Relaxed surfaces of SeTeCa2 (R-3m)

Miller indices refer to the conventional cell with roughly a = 4.3 Å, c = 21.4 Å. A slab's termination, or an adsorbate's site, needn't be the most stable one. Unless it was free, the lattice is the bulk crystal's, which may come from another functional.

A (10-14) slab (10 Ca, 5 Se and 5 Te atoms), relaxed in r2SCAN+rVV10:
20
Lattice="4.3259 0 0 0 8.6799 0 0 0 27.41" pbc="T T F"
Te 2.163 2.168 7.401
Ca 0 4.46 7.624
Se 2.163 6.538 7.616
Ca 0 8.591 7.723
Se 0 0.009 10.647
Ca 2.163 2.074 10.639
Ca 2.163 6.605 10.576
Te 0 4.329 10.671
Ca 0 0.097 13.625
Se 2.163 2.156 13.705
Te 2.163 6.496 13.705
Ca 0 4.215 13.785
Te 0 8.663 16.739
Ca 2.163 2.238 16.771
Se 0 4.303 16.763
Ca 2.163 6.386 16.834
Ca 0 4.401 19.687
Se 2.163 6.454 19.794
Ca 0 8.531 19.786
Te 2.163 2.144 20.009
